Relaxed structures from a DFT study of interstitial H near the interface of amorphous HfO2 on amorphous InGaZnO4

They can include metastable forms and reference structures, such as a clean host or a free molecule. Learned potentials proposed many of the starting structures, and made any amorphous part.

A periodic cell (Ga20HHf40In20O160Zn20, charge -1), relaxed in r2SCAN:
261
Lattice="11 0 0 0 11 0 0 0 26.3517" pbc="T T T"
O 7.827 1 0.078
O 6.03 8.401 0.143
In 1.703 9.309 0.225
O 4.39 5.707 0.426
O 5.145 0.093 0.474
Ga 0.885 4.323 0.737
O 3.427 8.274 0.662
In 9.485 2.157 0.867
Zn 5.221 2.028 0.995
O 10.438 5.603 0.959
O 0.157 7.991 1.019
Zn 6.955 7.492 1.619
O 7.58 9.759 1.581
O 7.172 5.419 1.685
In 9.673 9.546 1.828
In 4.824 9.561 1.823
O 0.726 10.302 1.849
In 1.876 1.038 1.922
O 0.772 2.846 2.018
O 1.864 5.35 2.003
Zn 7.243 0.588 2.084
O 3.656 2.147 2.219
Ga 8.987 5.503 2.224
In 3.607 6.612 2.178
O 8.769 7.443 2.317
O 6.602 2.424 2.366
Ga 0.582 6.748 2.358
O 9.229 0.879 2.647
O 9.214 3.662 2.647
O 5.328 7.738 2.798
Zn 2.934 3.771 2.913
Zn 6.155 4.219 2.86
O 3.182 10.427 2.852
O 1.911 7.808 3.075
O 5.822 10.857 3.419
O 4.496 4.885 3.482
Ga 1.575 9.588 3.56
Zn 4.208 0.926 3.727
O 10.452 5.942 3.652
Zn 8.124 2.462 3.832
In 0.09 3.868 3.795
O 10.306 9.303 3.915
O 1.209 0.618 4.102
O 7.643 5.984 4.544
In 9.117 7.596 4.508
In 10.174 0.387 4.576
O 1.981 3.973 4.617
In 5.767 7.17 4.755
Ga 6.827 10.368 4.849
O 3.643 6.822 4.964
O 7.274 8.639 5.002
O 6.777 3.245 5.066
O 8.16 0.665 5.237
O 10.188 2.647 5.2
O 3.727 1.713 5.415
O 2.02 9.413 5.433
In 3.627 4.807 5.561
Ga 7.248 4.804 5.895
In 1.996 0.619 6.086
Zn 5.421 2.154 6.069
Ga 2.974 8.011 6.142
O 5.967 0.082 6.341
O 5.619 5.593 6.334
O 9.901 7.528 6.477
O 10.937 10.757 6.498
O 4.734 8.468 6.728
Zn 0.368 8.813 6.759
Ga 10.624 3.065 6.939
Ga 7.726 0.981 7.082
O 0.059 4.777 7.443
O 8.321 4.904 7.401
O 1.803 7.448 7.431
Ga 4.859 10.143 7.477
O 0.985 1.932 7.615
O 3.26 4.498 7.593
Ga 9.746 6.11 7.588
O 6.45 2.242 7.72
Zn 5.548 6.964 7.73
O 3.118 10.717 7.704
O 9.179 2.178 7.766
Zn 1.726 5.621 8.104
O 8.443 10.609 8.089
In 10.387 0.408 8.445
O 7.188 7.274 8.692
O 0.574 9.553 8.842
In 7.791 3.469 8.926
O 5.725 10.409 9.055
Zn 2.021 2.287 9.161
Ga 4.192 4.537 9.265
O 4.502 6.444 9.264
O 10.243 6.69 9.331
In 7.546 9.196 9.267
Ga 2.358 9.999 9.257
Zn 5.499 1.393 9.441
O 3.93 2.677 9.553
O 6.091 4.478 10.009
O 3.625 8.906 10.003
O 2.388 5.402 10.117
Ga 10.884 8.346 10.076
O 2.147 0.473 10.286
O 7.17 1.965 10.291
O 10.086 0.944 10.417
Ga 3.143 7.143 10.543
O 9.022 3.974 10.582
In 6.321 6.594 10.561
O 9.26 9.046 10.612
Ga 9.627 5.699 10.78
O 1.342 2.765 10.947
O 1.38 7.91 11.074
O 6.474 8.772 11.094
Ga 4.907 9.845 11.099
O 5.055 0.673 11.311
In 8.307 0.649 11.371
Zn 0.646 0.625 11.563
In 3.386 1.843 11.572
Ga 1.702 4.417 11.646
O 8.178 6.438 11.621
Zn 6.748 3.333 11.708
O 10.998 5.225 11.907
O 4.534 6.748 11.881
O 3.496 3.922 12.14
In 9.864 3.234 12.444
In 8.579 8.451 12.563
O 0.274 9.958 12.559
O 4.22 9.418 12.781
O 7.934 2.171 12.894
Ga 4.461 5.231 12.894
Ga 1.055 8.337 12.965
O 8.055 10.502 13.034
O 6.182 4.529 13.136
O 10.79 1.569 13.196
O 2.646 1.021 13.325
O 2.01 6.703 13.446
O 10.388 7.493 13.366
Zn 5.513 8.26 13.486
O 1.186 3.929 13.587
Zn 7.758 5.783 13.7
O 7.207 7.617 13.839
O 9.397 4.607 13.978
Zn 10.298 10.733 13.966
Hf 0.225 5.731 14.133
Zn 3.291 10.334 14.161
Hf 1.447 2.137 14.473
Hf 7.435 0.979 14.637
O 4.262 5.533 14.719
O 1.852 8.873 14.732
O 5.668 2.274 15.085
Hf 2.988 7.152 15.268
O 4.71 8.232 15.322
Hf 5.669 4.252 15.419
O 8.991 10.897 15.389
O 0.689 0.337 15.513
O 7.355 5.195 15.645
O 8.444 2.365 15.727
O 6.109 10.844 15.732
O 2.9 2.643 15.842
O 1.652 5.666 15.832
O 0.1 2.817 15.921
O 10.204 6.025 15.912
O 3.367 10.758 16.055
Hf 9.195 4.28 16.197
Hf 4.54 1.282 16.544
Hf 10.021 1.178 16.584
Hf 1.308 9.752 16.717
Hf 5.846 9.049 16.78
O 7.519 8.05 16.918
O 2.405 7.87 17.131
O 10.811 8.271 17.114
O 5.4 4.311 17.353
Hf 1.782 3.379 17.479
Hf 0.604 6.426 17.457
O 10.888 4.347 17.662
O 10.497 10.615 17.807
O 8.306 4.628 17.949
O 5.096 7.422 17.913
O 5.876 1.499 18.051
Hf 9.045 8.768 18.122
Hf 6.749 6.123 18.174
O 9.33 1.972 18.312
O 3.488 2.305 18.266
O 2.262 10.285 18.339
O 5.102 9.946 18.512
O 7.957 10.408 18.537
O 1.039 1.991 18.624
O 2.118 5.165 18.557
Hf 3.541 8.514 19.014
Hf 5.239 3.245 19.189
O 8.132 7.208 19.205
Hf 9.831 3.762 19.311
O 10.591 6.156 19.316
Hf 6.31 0.267 19.747
Hf 9.676 0.399 19.659
Hf 2.568 0.86 19.679
O 5.86 5.321 19.726
O 1.661 7.786 19.677
O 9.995 9.005 19.933
O 6.857 2.562 20.205
O 4.574 1.295 20.375
Hf 1.389 5.785 20.386
O 8.627 4.78 20.508
O 0.556 0.199 20.582
O 4.257 7.604 20.642
O 3.002 9.943 20.601
O 0.422 4.045 20.717
O 9.721 2.183 20.767
O 4.182 3.858 20.815
O 8.088 0.17 20.909
Hf 9.267 6.671 20.913
Hf 0.788 9.155 21.04
O 2.285 2.025 21.37
O 5.977 9.923 21.432
Hf 4.685 5.769 21.645
O 0.153 7.043 21.746
Hf 7.537 3.621 21.795
Hf 0.399 2.226 21.881
O 7.941 7.83 21.869
O 2.536 5.939 22.004
Hf 4.132 2.358 22.335
O 6.541 5.289 22.331
Hf 4.162 9.234 22.259
Hf 7.87 9.78 22.39
O 10.088 9.68 22.463
O 2.074 8.694 22.584
O 4.023 0.239 22.835
O 8.991 5.533 22.838
O 6.157 2.451 22.892
O 4.966 7.398 23.085
O 4.162 4.312 23.238
O 8.699 2.878 23.285
O 0.621 0.795 23.449
O 0.411 3.374 23.53
Hf 1.52 6.973 23.472
Hf 7.435 6.762 23.642
O 8.473 0.089 24.004
H 9.321 7.777 24.011
O 7.092 8.792 24.111
O 3.246 2.125 24.288
Hf 10.377 10.386 24.343
Hf 9.702 4.374 24.389
O 3.926 9.286 24.517
O 6.08 0.317 24.575
Hf 7.301 1.957 24.579
O 0.119 5.976 24.618
O 2.939 6.348 24.728
O 0.615 8.668 24.841
Hf 4.093 0.251 24.869
O 5.963 5.922 24.89
Hf 1.19 2.038 25.012
Hf 3.981 4.364 25.206
Hf 4.602 7.435 25.271
O 8.501 6.062 25.372
O 5.562 3.09 25.742
O 8.267 3.472 25.69
Hf 10.068 7.296 25.735
Hf 7.224 10.02 25.808
O 10.741 0.798 25.883
O 10.763 3.329 25.949
O 2.268 3.661 26.031
O 9.248 9.304 25.953
O 2.348 0.401 26.121
Zn 6.881 4.803 26.218

A periodic cell (Ga20HHf40In20O160Zn20, net moment 1 μB), relaxed in r2SCAN:
261
Lattice="11 0 0 0 11 0 0 0 26.3517" pbc="T T T"
O 7.922 1.211 0.027
Zn 6.436 4.747 0.078
O 6.048 8.431 0.104
In 1.768 9.332 0.252
O 5.209 0.086 0.449
O 4.406 5.626 0.44
Ga 0.776 4.347 0.691
O 3.451 8.229 0.662
O 10.277 5.57 0.802
Zn 5.213 2.01 1.028
In 9.64 2.08 0.987
O 0.284 7.912 1.139
O 7.643 9.87 1.478
Zn 6.984 7.491 1.558
O 7.166 5.423 1.72
In 4.874 9.563 1.817
O 0.746 10.275 1.843
In 1.872 1.038 1.932
O 0.673 2.811 1.93
In 9.687 9.568 1.891
O 1.809 5.351 1.951
Zn 7.276 0.646 2.102
O 3.628 2.163 2.192
Ga 8.985 5.517 2.234
In 3.668 6.574 2.21
O 8.786 7.489 2.278
O 6.6 2.434 2.362
Ga 0.709 6.777 2.543
O 9.279 0.805 2.68
O 9.215 3.659 2.664
O 5.377 7.743 2.778
O 3.211 10.444 2.8
Zn 2.964 3.792 2.903
Zn 6.239 4.205 3.042
O 2.045 7.83 3.151
O 5.846 10.859 3.397
O 4.506 4.895 3.462
O 10.452 5.939 3.615
Ga 1.64 9.619 3.596
Zn 4.229 0.935 3.719
In 0.096 3.841 3.796
Zn 8.191 2.461 3.931
O 10.361 9.274 3.933
O 1.227 0.618 4.09
O 7.67 6 4.524
In 9.121 7.612 4.532
In 10.2 0.354 4.638
O 1.984 4.023 4.565
In 5.784 7.212 4.773
Ga 6.828 10.402 4.86
O 6.761 3.318 5.011
O 3.673 6.815 4.978
O 7.3 8.676 4.978
O 8.163 0.706 5.233
O 10.181 2.635 5.202
O 3.728 1.752 5.379
O 2.092 9.452 5.443
In 3.653 4.797 5.577
Ga 7.274 4.842 5.909
In 2.027 0.638 6.109
Zn 5.404 2.198 6.085
Ga 3.005 8.018 6.149
O 5.962 0.112 6.338
O 5.65 5.625 6.335
O 9.924 7.532 6.481
O 10.976 10.745 6.52
O 4.769 8.483 6.722
Zn 0.393 8.808 6.81
Ga 10.625 3.074 6.955
Ga 7.727 0.997 7.102
O 0.081 4.788 7.423
O 8.348 4.909 7.403
O 1.825 7.458 7.428
Ga 4.875 10.153 7.489
O 0.991 1.942 7.62
O 3.272 4.5 7.604
Ga 9.769 6.117 7.601
O 6.457 2.28 7.7
Zn 5.558 6.976 7.749
O 3.141 10.74 7.727
O 9.185 2.184 7.777
Zn 1.742 5.628 8.111
O 8.458 10.604 8.064
In 10.392 0.415 8.467
O 7.205 7.277 8.706
In 7.791 3.49 8.934
O 0.587 9.556 8.861
O 5.747 10.424 9.063
Zn 2.014 2.289 9.182
Ga 4.193 4.538 9.284
O 4.507 6.45 9.277
O 10.267 6.687 9.345
In 7.565 9.203 9.274
Ga 2.372 10.009 9.271
Zn 5.489 1.402 9.446
O 3.926 2.676 9.57
O 6.085 4.483 10.042
O 3.641 8.911 10.009
O 2.397 5.402 10.135
Ga 10.897 8.346 10.094
O 2.15 0.475 10.31
O 7.162 1.977 10.276
O 10.07 0.951 10.439
O 9.023 3.979 10.591
In 6.33 6.6 10.567
Ga 3.15 7.149 10.555
O 9.271 9.042 10.627
Ga 9.632 5.702 10.79
O 1.331 2.759 10.972
O 1.393 7.909 11.095
O 6.486 8.777 11.115
Ga 4.917 9.851 11.107
O 5.075 0.676 11.333
In 8.264 0.631 11.351
Zn 0.633 0.619 11.569
In 3.391 1.833 11.588
O 8.18 6.431 11.642
Zn 6.735 3.335 11.709
Ga 1.7 4.414 11.656
O 10.992 5.22 11.929
O 4.543 6.752 11.904
O 3.493 3.912 12.159
In 9.843 3.219 12.436
In 8.564 8.439 12.564
O 0.292 9.963 12.585
O 4.212 9.413 12.782
O 7.906 2.16 12.89
Ga 4.461 5.224 12.894
Ga 1.049 8.331 12.975
O 8.097 10.505 13.052
O 10.765 1.563 13.224
O 6.188 4.528 13.17
O 2.652 1.016 13.35
O 10.383 7.489 13.383
O 2.002 6.693 13.465
Zn 5.496 8.226 13.457
O 1.181 3.924 13.605
Zn 7.765 5.791 13.716
O 7.199 7.616 13.86
Zn 10.226 10.72 13.935
O 9.376 4.59 14.002
Hf 0.21 5.721 14.133
Zn 3.277 10.315 14.157
Hf 1.422 2.125 14.459
Hf 7.421 0.976 14.625
O 4.248 5.508 14.727
O 1.843 8.855 14.756
O 5.654 2.26 15.062
Hf 2.979 7.123 15.272
O 4.696 8.21 15.308
Hf 5.674 4.238 15.386
O 8.963 10.886 15.412
O 0.671 0.322 15.536
O 8.431 2.366 15.719
O 7.335 5.223 15.718
O 6.085 10.838 15.721
O 2.874 2.615 15.849
O 1.637 5.646 15.845
O 0.095 2.806 15.939
O 10.187 6.018 15.925
O 3.362 10.721 16.069
Hf 9.184 4.269 16.209
Hf 4.516 1.27 16.509
Hf 10.007 1.164 16.572
Hf 5.815 9.049 16.749
Hf 1.3 9.734 16.701
O 7.502 8.075 16.915
O 2.391 7.847 17.145
O 10.794 8.267 17.131
O 5.364 4.272 17.322
Hf 0.592 6.416 17.448
Hf 1.754 3.356 17.469
O 10.876 4.342 17.662
O 10.456 10.607 17.841
O 5.073 7.408 17.893
O 5.843 1.471 18.032
O 8.3 4.619 17.992
Hf 6.733 6.111 18.106
Hf 9.028 8.766 18.121
O 9.327 2.011 18.29
O 3.463 2.277 18.259
O 2.238 10.256 18.349
O 5.091 9.92 18.522
O 1.025 1.968 18.647
O 2.105 5.144 18.559
O 7.952 10.415 18.573
Hf 3.528 8.498 18.991
Hf 5.207 3.223 19.129
O 8.106 7.181 19.169
Hf 9.811 3.821 19.317
O 10.578 6.113 19.327
Hf 9.632 0.46 19.622
Hf 6.289 0.244 19.735
Hf 2.554 0.844 19.652
O 5.828 5.296 19.668
O 1.649 7.77 19.692
O 9.959 8.855 19.985
O 6.839 2.527 20.15
O 4.556 1.28 20.368
Hf 1.371 5.756 20.374
O 0.466 0.169 20.61
O 8.667 4.822 20.621
O 4.253 7.603 20.638
O 2.971 9.931 20.615
O 9.667 2.229 20.749
O 0.436 4.015 20.728
O 4.133 3.837 20.757
O 8.089 0.189 20.928
Hf 9.245 6.768 20.892
Hf 0.78 9.122 21.031
O 2.263 1.972 21.367
O 5.961 9.938 21.439
Hf 4.658 5.723 21.538
Hf 7.516 3.538 21.72
Hf 0.373 2.199 21.839
O 0.148 7.01 21.764
O 7.851 7.856 21.837
O 2.539 5.947 21.985
O 6.489 5.223 22.247
Hf 4.167 9.24 22.235
Hf 4.11 2.341 22.293
Hf 7.887 9.803 22.396
O 2.06 8.691 22.605
O 10.06 9.526 22.568
O 4.019 0.244 22.838
O 6.137 2.473 22.874
O 8.9 5.722 22.995
O 5.056 7.395 23.064
O 8.728 2.84 23.223
O 4.119 4.296 23.172
O 0.593 0.801 23.444
Hf 1.512 6.965 23.443
O 0.441 3.37 23.486
Hf 7.16 6.759 23.523
O 8.511 0.08 24.036
O 7.186 8.801 24.103
Hf 9.748 4.351 24.239
O 3.251 2.152 24.296
Hf 10.389 10.398 24.372
O 3.975 9.284 24.502
O 6.127 0.408 24.573
Hf 7.274 2.129 24.609
O 0.046 6.033 24.595
O 2.936 6.325 24.716
Hf 4.133 0.265 24.861
O 5.871 5.875 24.879
O 0.643 8.624 24.905
Hf 1.184 2.023 25.003
Hf 3.883 4.343 25.117
Hf 4.575 7.437 25.306
O 8.071 3.965 25.393
O 8.325 6.66 25.449
O 5.497 3.071 25.739
H 8.217 5.721 25.708
Hf 7.267 10.085 25.764
O 10.828 0.749 25.934
O 10.636 3.287 25.88
Hf 10.223 7.332 25.91
O 9.317 9.255 25.904
O 2.147 3.714 25.959
O 2.402 0.399 26.107

A periodic cell (Ga20HHf40In20O160Zn20, net moment 1 μB), relaxed in r2SCAN:
261
Lattice="11 0 0 0 11 0 0 0 26.3517" pbc="T T T"
O 7.92 1.151 0.041
O 6.074 8.431 0.138
In 1.721 9.305 0.266
O 4.377 5.706 0.431
O 5.241 0.065 0.469
Ga 0.818 4.331 0.7
O 3.45 8.267 0.656
O 10.309 5.561 0.816
Zn 5.247 2.026 1.013
In 9.626 2.091 0.986
O 0.195 7.942 1.145
Zn 6.943 7.444 1.591
O 7.652 9.901 1.57
O 7.169 5.407 1.699
In 1.88 1.034 1.93
In 9.693 9.521 1.893
In 4.844 9.566 1.853
O 0.735 10.287 1.859
O 0.699 2.811 1.951
O 1.806 5.358 1.967
Zn 7.295 0.659 2.237
O 3.647 2.152 2.185
Ga 8.988 5.517 2.226
In 3.646 6.579 2.216
O 8.749 7.473 2.291
O 6.611 2.437 2.361
Ga 0.679 6.787 2.515
O 9.288 0.849 2.706
O 9.225 3.669 2.653
O 5.354 7.744 2.798
O 3.199 10.454 2.828
Zn 2.974 3.776 2.907
Zn 6.229 4.201 3.012
O 2.023 7.841 3.121
O 5.826 10.852 3.438
O 4.507 4.895 3.462
O 10.445 5.946 3.618
Ga 1.624 9.622 3.604
Zn 4.223 0.951 3.733
In 0.103 3.853 3.793
O 10.342 9.267 3.943
Zn 8.239 2.498 3.974
O 1.22 0.618 4.105
O 7.649 5.99 4.523
In 9.104 7.6 4.54
In 10.192 0.345 4.641
O 1.988 4.003 4.568
In 5.764 7.198 4.785
Ga 6.817 10.383 4.894
O 6.765 3.304 5.019
O 3.647 6.806 4.981
O 7.283 8.657 5.004
O 10.156 2.656 5.196
O 8.159 0.685 5.252
O 3.722 1.761 5.396
O 2.07 9.438 5.45
In 3.645 4.786 5.582
Ga 7.261 4.835 5.911
In 2.019 0.638 6.115
Zn 5.407 2.191 6.089
Ga 2.988 8.009 6.157
O 5.635 5.613 6.342
O 5.953 0.107 6.361
O 9.913 7.534 6.485
O 10.965 10.749 6.527
O 4.754 8.475 6.725
Zn 0.381 8.81 6.811
Ga 10.613 3.079 6.953
Ga 7.722 0.994 7.113
O 0.072 4.791 7.422
O 8.34 4.909 7.402
O 1.814 7.458 7.445
Ga 4.862 10.143 7.501
O 0.982 1.948 7.617
O 3.26 4.495 7.608
Ga 9.759 6.119 7.603
O 6.452 2.277 7.707
O 3.129 10.733 7.728
O 9.179 2.185 7.777
Zn 5.554 6.973 7.751
Zn 1.732 5.625 8.116
O 8.452 10.608 8.085
In 10.388 0.422 8.474
O 7.202 7.27 8.704
In 7.784 3.493 8.934
O 0.576 9.561 8.864
O 5.738 10.415 9.073
Zn 2.013 2.289 9.176
Ga 4.188 4.534 9.282
O 4.504 6.446 9.276
O 10.261 6.691 9.343
In 7.561 9.194 9.277
Ga 2.363 10.002 9.274
Zn 5.487 1.398 9.443
O 3.923 2.67 9.566
O 6.079 4.478 10.037
O 3.638 8.908 10.004
O 2.395 5.398 10.13
Ga 10.892 8.347 10.094
O 2.151 0.473 10.308
O 7.159 1.975 10.275
O 10.063 0.963 10.447
O 9.037 3.978 10.572
In 6.326 6.591 10.566
Ga 3.148 7.147 10.55
O 9.267 9.044 10.631
Ga 9.635 5.7 10.786
O 1.325 2.753 10.967
O 1.394 7.912 11.086
O 6.482 8.768 11.115
Ga 4.916 9.848 11.101
In 8.253 0.617 11.345
O 5.08 0.673 11.337
Zn 0.633 0.623 11.565
In 3.393 1.826 11.582
Ga 1.703 4.407 11.647
O 8.18 6.424 11.637
Zn 6.713 3.313 11.709
O 0.001 5.219 11.918
O 4.541 6.749 11.9
O 3.497 3.907 12.143
In 9.841 3.203 12.409
In 8.562 8.434 12.565
O 0.3 9.966 12.577
O 4.209 9.409 12.776
O 7.906 2.151 12.884
Ga 4.454 5.221 12.889
Ga 1.056 8.335 12.966
O 8.087 10.498 13.05
O 10.771 1.566 13.226
O 6.176 4.513 13.155
O 2.661 1.016 13.35
O 10.39 7.491 13.363
Zn 5.497 8.224 13.45
O 2.012 6.7 13.454
O 1.201 3.928 13.598
Zn 7.757 5.776 13.685
O 7.196 7.608 13.854
Zn 10.238 10.717 13.932
O 9.39 4.585 13.972
Hf 0.219 5.723 14.109
Zn 3.278 10.313 14.153
Hf 1.43 2.131 14.451
Hf 7.421 0.967 14.617
O 4.249 5.507 14.722
O 1.844 8.856 14.753
O 5.654 2.251 15.062
Hf 2.985 7.128 15.264
O 4.704 8.209 15.306
Hf 5.671 4.231 15.381
O 8.966 10.877 15.402
O 0.677 0.318 15.528
O 8.439 2.358 15.702
O 7.34 5.202 15.659
O 6.088 10.832 15.725
O 1.647 5.651 15.832
O 2.882 2.612 15.851
O 0.106 2.799 15.932
O 10.195 6.027 15.894
O 3.362 10.715 16.068
Hf 9.187 4.274 16.163
Hf 4.515 1.264 16.509
Hf 10.01 1.163 16.551
Hf 5.822 9.042 16.75
Hf 1.308 9.739 16.703
O 7.507 8.065 16.926
O 2.393 7.853 17.142
O 10.793 8.273 17.133
O 5.389 4.269 17.326
Hf 0.592 6.419 17.424
Hf 1.76 3.356 17.468
O 10.888 4.356 17.629
O 10.469 10.617 17.834
O 8.307 4.642 17.93
O 5.072 7.407 17.894
O 5.841 1.462 18.033
Hf 6.729 6.112 18.124
Hf 9.031 8.769 18.133
O 9.333 2.016 18.272
O 3.463 2.277 18.267
O 2.245 10.27 18.352
O 5.107 9.914 18.53
O 2.106 5.146 18.554
O 7.964 10.426 18.574
O 1.016 1.994 18.669
Hf 3.531 8.503 18.996
Hf 5.212 3.216 19.136
O 8.085 7.203 19.197
Hf 9.822 3.823 19.272
O 10.577 6.123 19.305
Hf 9.662 0.475 19.604
Hf 6.295 0.253 19.727
Hf 2.545 0.851 19.677
O 5.799 5.304 19.671
O 1.653 7.777 19.692
O 9.957 8.877 19.99
O 6.843 2.491 20.142
O 4.552 1.264 20.373
Hf 1.374 5.765 20.363
O 8.588 4.805 20.477
O 0.474 0.175 20.608
O 4.255 7.6 20.648
O 2.982 9.928 20.617
O 9.646 2.257 20.745
O 0.408 4.043 20.729
O 4.136 3.815 20.765
O 8.124 0.186 20.924
Hf 9.248 6.707 20.874
Hf 0.784 9.121 21.036
O 2.252 1.985 21.395
Hf 4.663 5.695 21.541
O 6.009 9.916 21.467
Hf 7.63 3.473 21.702
O 0.148 7.016 21.752
Hf 0.356 2.241 21.87
O 7.929 7.816 21.927
O 2.552 5.93 21.969
O 6.497 5.116 22.227
Hf 4.186 9.212 22.234
Hf 4.125 2.328 22.307
Hf 7.946 9.814 22.349
O 2.073 8.685 22.605
O 10.068 9.548 22.571
O 4.026 0.219 22.832
O 6.189 2.429 22.844
O 8.925 5.511 22.803
O 5.148 7.367 23.054
O 8.8 2.775 23.232
O 4.143 4.275 23.193
Hf 1.534 6.951 23.436
O 0.577 0.807 23.451
O 0.447 3.389 23.515
Hf 7.194 6.573 23.479
O 8.482 0.058 24.022
O 7.266 8.731 24.195
O 3.25 2.113 24.29
Hf 9.709 4.394 24.305
Hf 10.391 10.401 24.394
Hf 7.324 2.04 24.549
O 4.019 9.249 24.474
O 6.106 0.358 24.578
O 0.102 5.996 24.578
O 2.973 6.351 24.681
H 8.083 8.455 24.671
Hf 4.115 0.233 24.854
O 5.871 5.818 24.884
O 0.601 8.623 24.903
Hf 1.194 2.036 24.999
O 8.486 6.509 25.136
Hf 3.959 4.347 25.157
Hf 4.603 7.418 25.332
O 8.116 3.761 25.416
O 5.522 3.073 25.74
O 10.815 0.744 25.936
O 10.675 3.282 25.908
Hf 10.17 7.245 25.863
O 9.236 9.216 25.88
Hf 7.209 10.184 25.912
O 2.203 3.704 25.977
O 2.399 0.366 26.111
Zn 6.716 4.768 26.307
